Relaxed point defects in Ti5Al2C3 (R-3m)

Each is one defect in a periodic cell, named by the atoms that it adds and removes. Nearby atoms may have rearranged, and its site needn't be the most stable one. Unless it was free, the lattice is the bulk crystal's, which may come from another functional.

One interstitial H atom (Al14C21HTi35), relaxed in r2SCAN with the lattice free:
71
Lattice="-7.6616 -2.6541 0 13.791 -2.6541 0 22.9849 -4.4235 16.1896" pbc="T T T"
Ti -4.595 -2.655 0.015
Ti -1.53 -2.654 0.014
Ti 1.534 -2.655 0.014
Ti 4.6 -2.655 0.026
Ti 7.664 -2.655 0.015
Ti 10.729 -2.655 0.015
Ti 13.794 -2.655 0.014
C 0.003 -3.539 1.311
C 3.068 -3.54 1.313
C 6.131 -3.539 1.313
C 9.197 -3.54 1.312
C 12.261 -3.54 1.311
C 1.534 -0.885 1.311
C 4.599 -0.886 1.313
Ti 4.6 -4.425 2.385
Ti 7.664 -4.425 2.383
Ti 10.729 -4.424 2.383
Ti 13.794 -4.424 2.383
Ti 3.066 -1.77 2.385
Ti 6.133 -1.769 2.385
Ti 9.196 -1.77 2.383
Al 9.197 -5.309 4.679
Al 12.262 -5.307 4.68
Al 15.324 -5.309 4.68
Al 4.6 -2.655 4.68
Al 7.664 -2.656 4.679
Al 10.728 -2.655 4.679
Al 13.795 -2.657 4.68
Ti 4.599 -4.425 6.957
Ti 7.666 -4.424 6.958
Ti 10.728 -4.423 6.958
Ti 13.794 -4.424 6.96
Ti 16.858 -4.424 6.957
Ti 19.923 -4.425 6.957
Ti 22.987 -4.426 6.958
C 13.794 -6.194 8.103
C 16.86 -6.195 8.1
C 19.923 -6.191 8.1
C 9.197 -3.54 8.105
C 12.261 -3.54 8.103
C 15.326 -3.539 8.103
C 18.388 -3.541 8.1
Ti 6.132 -5.298 9.245
Ti 12.251 -5.315 9.245
Ti 15.336 -5.315 9.245
Ti 9.197 -5.309 9.251
Ti 18.391 -5.309 9.251
Ti 21.455 -5.309 9.251
Ti 24.52 -5.309 9.251
Al 13.794 -4.424 11.383
Al 18.388 -7.075 11.534
Al 21.457 -7.071 11.534
Al 24.513 -7.081 11.534
Al 16.863 -4.424 11.534
Al 19.921 -4.429 11.534
Al 22.993 -4.429 11.534
H 27.585 -7.078 13.081
Ti 19.923 -7.957 13.843
Ti 22.988 -7.962 13.835
Ti 26.047 -7.966 13.843
Ti 15.332 -5.312 13.843
Ti 18.391 -5.309 13.838
Ti 21.456 -5.31 13.835
Ti 24.519 -5.309 13.835
C 27.585 -8.853 14.918
C 16.864 -6.197 14.917
C 19.923 -6.187 14.917
C 22.988 -6.194 14.91
C 26.047 -6.191 14.918
C 29.121 -6.191 14.918
C 32.176 -6.197 14.917

Si in place of one C atom (Al18C26SiTi45), relaxed in r2SCAN:
90
Lattice="-3.0635 3.5374 16.1781 -7.6588 -4.4218 16.1781 -1.5318 -0.8844 32.3563" pbc="T T T"
Ti -3.059 -1.766 6.939
Ti -1.531 0.879 6.939
C -1.532 -0.884 8.075
Al -3.02 -1.744 11.554
Al -1.531 0.835 11.553
Ti -4.593 -2.652 13.803
Ti -3.062 0.002 13.821
C -6.127 -3.537 14.878
C -4.596 -0.886 14.885
C -1.531 -0.884 14.893
C -3.062 1.771 14.887
Ti -7.658 -4.421 16.174
Ti -3.064 -1.769 16.178
Ti -4.596 0.885 16.178
C -4.596 -2.654 17.463
C -3.062 0 17.471
Ti -6.129 -3.539 18.535
Ti -4.598 -0.885 18.536
Ti -3.066 1.769 18.541
Ti -1.534 -0.886 18.553
Al -7.65 -4.417 20.841
Al -6.085 -1.794 20.803
Al -3.107 -1.794 20.803
Al -4.595 0.878 20.842
Ti -7.503 -0.975 23.025
Ti -1.687 -0.974 23.024
Ti -6.122 -3.534 23.123
Ti -4.595 -0.891 23.123
Ti -3.068 1.772 23.117
C -7.649 -2.671 24.267
C -4.595 -2.653 24.281
C -6.107 0 24.268
C -3.084 0 24.267
Ti -7.664 -4.425 25.411
Ti -6.122 -1.772 25.418
Ti -3.068 -1.771 25.417
Ti -4.595 0.891 25.411
Al -6.135 -3.542 27.693
Al -7.643 -0.895 27.705
Al -4.595 -0.878 27.693
Al -1.549 -0.894 27.704
Al -3.106 1.794 27.732
Ti -7.657 -4.421 29.999
Ti -9.189 -1.769 29.981
Ti -6.124 -1.769 29.993
Ti -3.063 -1.768 29.993
Ti -4.593 0.885 29.999
C -7.659 -2.651 31.065
C -4.595 -2.653 31.066
C -6.128 0 31.063
C -3.061 0 31.065
Ti -9.189 -3.537 32.36
Ti -6.128 -3.538 32.36
Ti -7.66 -0.885 32.353
Ti -4.595 -0.885 32.356
C -9.19 -1.771 33.648
C -6.129 -1.771 33.648
C -3.064 -1.769 33.647
C -4.594 0.886 33.649
C -7.659 -4.422 33.657
Ti -7.661 -2.653 34.732
Ti -4.596 -2.653 34.719
Ti -6.129 -0.002 34.714
Ti -3.065 -0.003 34.719
Al -9.206 -3.526 37.008
Al -6.11 -3.527 37.008
Al -4.601 -0.881 37.02
Al -7.659 -0.835 36.981
Ti -7.659 -2.473 39.203
Ti -6.133 0.003 39.301
Si -7.659 -4.422 40.445
C -9.201 -1.751 40.445
C -6.117 -1.751 40.446
C -4.605 0.867 40.445
Ti -7.659 -0.879 41.596
Ti -4.589 -0.888 41.589
Ti -9.346 -3.447 41.688
Ti -5.972 -3.448 41.689
Al -7.66 -2.634 43.883
Al -6.121 -0.003 43.871
Ti -9.19 -3.536 46.159
Ti -7.658 -0.882 46.171
C -9.189 -1.77 47.243
Ti -10.721 -2.652 48.538
Ti -7.66 -2.654 48.531
C -9.192 -3.536 49.826
C -7.661 -0.885 49.826
Ti -9.191 -1.771 50.91
Al -10.721 -2.672 53.186
Ti -10.722 -2.833 57.866

B in place of one C atom (Al18BC26Ti45), relaxed in r2SCAN:
90
Lattice="-3.0635 3.5374 16.1781 -7.6588 -4.4218 16.1781 -1.5318 -0.8844 32.3563" pbc="T T T"
Ti 0.001 0 -0.004
Ti -3.062 -1.768 6.948
Ti -1.532 0.883 6.948
C -1.532 -0.884 8.094
Al -3.067 -1.771 11.511
Al -1.53 0.884 11.512
Ti -4.594 -2.652 13.805
Ti -3.064 -0.002 13.8
C -6.126 -3.537 14.88
C -4.595 -0.885 14.88
C -1.534 -0.886 14.877
C -3.065 1.77 14.874
Ti -3.064 -1.769 16.174
Ti -4.595 0.884 16.174
Ti -1.551 0.896 16.166
C -4.596 -2.653 17.469
C -3.073 0 17.47
Ti -6.128 -3.538 18.544
Ti -4.596 -0.885 18.544
Ti -3.063 1.767 18.542
Ti -1.573 -0.908 18.576
Al -7.658 -4.421 20.844
Al -4.595 0.885 20.844
Al -6.119 -1.774 20.854
Al -3.072 -1.773 20.853
Ti -6.127 -3.538 23.126
Ti -7.658 -0.885 23.121
Ti -4.595 -0.884 23.126
Ti -1.533 -0.885 23.121
Ti -3.065 1.769 23.126
C -7.659 -2.653 24.27
C -4.595 -2.653 24.272
C -6.127 0 24.27
C -3.063 0 24.27
Ti -7.658 -4.421 25.416
Ti -6.128 -1.768 25.416
Ti -3.063 -1.768 25.416
Ti -4.595 0.884 25.417
Al -6.129 -3.539 27.691
Al -7.66 -0.881 27.689
Al -4.595 -0.885 27.689
Al -1.532 -0.885 27.689
Al -3.063 1.77 27.69
Ti -7.657 -4.421 29.99
Ti -9.188 -1.765 29.979
Ti -6.127 -1.765 29.979
Ti -3.062 -1.768 29.978
Ti -4.598 0.885 29.979
C -4.593 -2.652 31.052
C -7.658 -2.65 31.055
C -6.127 0.001 31.058
C -3.063 -0.001 31.053
Ti -6.108 -3.526 32.344
Ti -3.063 1.746 32.344
Ti -7.659 -0.884 32.352
Ti -4.596 -0.884 32.352
C -9.196 -1.762 33.648
C -6.123 -1.761 33.648
C -3.064 -1.769 33.649
C -4.6 0.876 33.648
B -7.659 -4.422 33.671
Ti -4.598 -2.655 34.72
Ti -6.128 -0.001 34.722
Ti -3.065 0.001 34.72
Ti -7.66 -2.607 34.754
Al -9.199 -3.532 37.03
Al -6.118 -3.532 37.031
Al -7.659 -0.875 37.032
Al -4.595 -0.884 37.022
Ti -7.659 -2.652 39.299
Ti -6.127 0 39.304
C -7.659 -4.422 40.444
C -9.19 -1.769 40.448
C -6.127 -1.769 40.448
C -4.595 0.885 40.448
Ti -9.19 -3.538 41.593
Ti -6.128 -3.538 41.592
Ti -7.659 -0.885 41.594
Ti -4.596 -0.884 41.595
Al -7.657 -2.656 43.868
Al -6.127 0 43.867
Ti -9.186 -3.537 46.157
Ti -7.656 -0.887 46.157
C -9.187 -1.77 47.233
Ti -7.658 -2.653 48.53
C -9.187 -3.545 49.826
C -7.65 -0.884 49.826
Ti -9.151 -1.792 50.933
Al -10.722 -2.663 53.208
Ti -10.722 -2.652 57.771

H in place of one C atom (Al18C26HTi45), relaxed in r2SCAN:
90
Lattice="-3.0635 3.5374 16.1781 -7.6588 -4.4218 16.1781 -1.5318 -0.8844 32.3563" pbc="T T T"
Ti -3.063 -1.769 6.942
Ti -1.532 0.884 6.943
C -1.532 -0.885 8.089
Al -3.069 -1.772 11.51
Al -1.529 0.881 11.514
Ti -4.593 -2.652 13.812
Ti -3.07 -0.015 13.797
C -6.128 -3.538 14.888
C -4.595 -0.883 14.888
C -1.523 -0.879 14.896
C -3.062 1.768 14.884
Ti -1.603 0.925 16.12
Ti -7.657 -4.421 16.18
Ti -3.055 -1.764 16.183
Ti -4.595 0.883 16.18
C -4.595 -2.653 17.478
C -3.042 0.003 17.471
Ti -6.133 -3.541 18.544
Ti -4.596 -0.879 18.544
Ti -3.061 1.766 18.547
Ti -1.562 -0.902 18.604
Al -7.659 -4.422 20.839
Al -6.144 -1.759 20.845
Al -3.046 -1.758 20.844
Al -4.596 0.887 20.839
Ti -6.127 -3.537 23.118
Ti -7.66 -0.884 23.119
Ti -4.595 -0.885 23.118
Ti -1.531 -0.884 23.12
Ti -3.064 1.769 23.121
C -7.659 -2.653 24.267
C -4.595 -2.653 24.264
C -6.127 0 24.265
C -3.064 0 24.267
Ti -7.658 -4.421 25.41
Ti -6.128 -1.768 25.411
Ti -3.063 -1.769 25.41
Ti -4.596 0.884 25.412
Al -6.131 -3.54 27.692
Al -7.66 -0.877 27.689
Al -4.602 -0.88 27.692
Al -1.526 -0.881 27.692
Al -3.065 1.773 27.692
Ti -7.658 -4.421 29.994
Ti -9.18 -1.753 29.976
Ti -6.135 -1.754 29.976
Ti -3.062 -1.768 29.989
Ti -4.611 0.886 29.975
C -7.658 -2.662 31.074
C -4.597 -2.654 31.062
C -6.126 0 31.066
C -3.063 0.001 31.062
Ti -6.057 -3.497 32.299
Ti -3.064 1.687 32.298
Ti -7.658 -0.894 32.361
Ti -4.597 -0.884 32.358
C -9.182 -1.789 33.65
C -6.136 -1.789 33.649
C -4.582 0.902 33.649
H -7.659 -4.422 33.695
C -3.064 -1.769 33.656
Ti -4.601 -2.656 34.726
Ti -6.123 -0.003 34.722
Ti -3.065 0.003 34.726
Ti -7.66 -2.618 34.784
Al -9.188 -3.538 37.023
Al -6.128 -3.538 37.023
Al -7.659 -0.904 37.023
Al -4.593 -0.886 37.017
Ti -7.659 -2.655 39.297
Ti -6.127 0 39.297
C -7.659 -4.422 40.446
C -9.19 -1.769 40.445
C -6.127 -1.768 40.443
C -4.595 0.884 40.445
Ti -9.192 -3.537 41.591
Ti -6.126 -3.537 41.589
Ti -7.659 -0.885 41.589
Ti -4.596 -0.884 41.59
Al -7.653 -2.657 43.867
Al -6.127 -0.008 43.87
Ti -9.172 -3.536 46.154
Ti -7.65 -0.898 46.154
C -9.198 -1.764 47.252
Ti -7.667 -2.648 48.539
C -9.204 -3.52 49.828
C -7.681 -0.882 49.828
Ti -9.161 -1.788 50.962
Al -10.721 -2.651 53.201
Ti -10.723 -2.654 57.769

F in place of one C atom (Al18C26FTi45), relaxed in r2SCAN:
90
Lattice="-3.0635 3.5374 16.1781 -7.6588 -4.4218 16.1781 -1.5318 -0.8844 32.3563" pbc="T T T"
Ti 0 0 0.003
Ti -3.064 -1.769 6.94
Ti -1.531 0.885 6.94
C -1.532 -0.884 8.085
Al -3.065 -1.77 11.512
Al -1.53 0.881 11.516
Ti -4.594 -2.653 13.808
Ti -3.07 -0.013 13.8
C -6.128 -3.538 14.888
C -4.596 -0.884 14.888
C -1.522 -0.879 14.904
C -3.066 1.77 14.88
Ti -1.622 0.936 16.123
Ti -6.126 -1.769 16.181
Ti -3.065 -1.77 16.181
Ti -4.596 0.883 16.181
C -4.596 -2.653 17.473
C -3.046 0.003 17.474
Ti -6.131 -3.539 18.549
Ti -4.597 -0.882 18.549
Ti -1.599 -0.923 18.611
Ti -3.07 1.771 18.557
Al -7.656 -4.42 20.839
Al -6.127 -1.768 20.845
Al -3.062 -1.768 20.844
Al -4.595 0.885 20.839
Ti -6.126 -3.537 23.12
Ti -7.659 -0.884 23.117
Ti -4.595 -0.884 23.12
Ti -1.531 -0.884 23.117
Ti -3.063 1.769 23.118
C -7.659 -2.652 24.265
C -4.595 -2.653 24.265
C -6.127 0 24.265
C -3.063 0 24.265
Ti -7.659 -4.422 25.409
Ti -6.127 -1.768 25.411
Ti -3.063 -1.768 25.411
Ti -4.595 0.885 25.41
Al -6.131 -3.54 27.694
Al -7.66 -0.881 27.691
Al -4.599 -0.883 27.692
Al -1.529 -0.883 27.693
Al -3.065 1.772 27.694
Ti -7.658 -4.422 29.996
Ti -9.183 -1.755 29.979
Ti -6.134 -1.755 29.979
Ti -3.062 -1.768 29.983
Ti -4.61 0.885 29.978
C -7.659 -2.664 31.082
C -4.594 -2.652 31.058
C -6.127 0 31.066
C -3.064 -0.003 31.058
Ti -6.038 -3.486 32.302
Ti -3.064 1.665 32.301
Ti -7.659 -0.883 32.359
Ti -4.596 -0.884 32.359
F -7.659 -4.422 33.633
C -9.185 -1.786 33.652
C -6.133 -1.786 33.652
C -3.064 -1.769 33.653
C -4.584 0.898 33.652
Ti -4.591 -2.651 34.736
Ti -6.126 -0.002 34.727
Ti -3.065 -0.007 34.735
Ti -7.66 -2.576 34.791
Al -9.184 -3.54 37.014
Al -6.131 -3.539 37.015
Al -7.658 -0.885 37.023
Al -4.594 -0.884 37.017
Ti -7.658 -2.654 39.295
Ti -6.127 0 39.298
C -7.659 -4.422 40.445
C -9.19 -1.769 40.443
C -6.127 -1.769 40.443
C -4.595 0.885 40.443
Ti -9.191 -3.537 41.589
Ti -6.127 -3.537 41.588
Ti -7.659 -0.885 41.589
Ti -4.595 -0.885 41.588
Al -7.657 -2.656 43.869
Al -6.127 -0.004 43.87
Ti -9.174 -3.538 46.157
Ti -7.65 -0.897 46.157
C -9.2 -1.763 47.26
C -9.203 -3.524 49.83
C -7.677 -0.881 49.83
Ti -9.124 -1.809 50.969
Al -10.721 -2.646 53.193
Ti -10.722 -2.653 57.768
